Relaxed crystal structures

MgMo2O4 (Pnma), relaxed in r2SCAN+U:
{"group": "Pnma", "cell": {"a": 9.483, "b": 2.933, "c": 11.018}, "sites": [["Mg", "4c", 0.2457, 0.25, 0.1577], ["Mo", "4c", 0.0508, 0.25, 0.3801], ["Mo", "4c", 0.1016, 0.25, 0.9024], ["O", "4c", 0.1063, 0.25, 0.5703], ["O", "4c", 0.3055, 0.25, 0.8085], ["O", "4c", 0.3829, 0.25, 0.5499], ["O", "4c", 0.4334, 0.25, 0.2749]]}
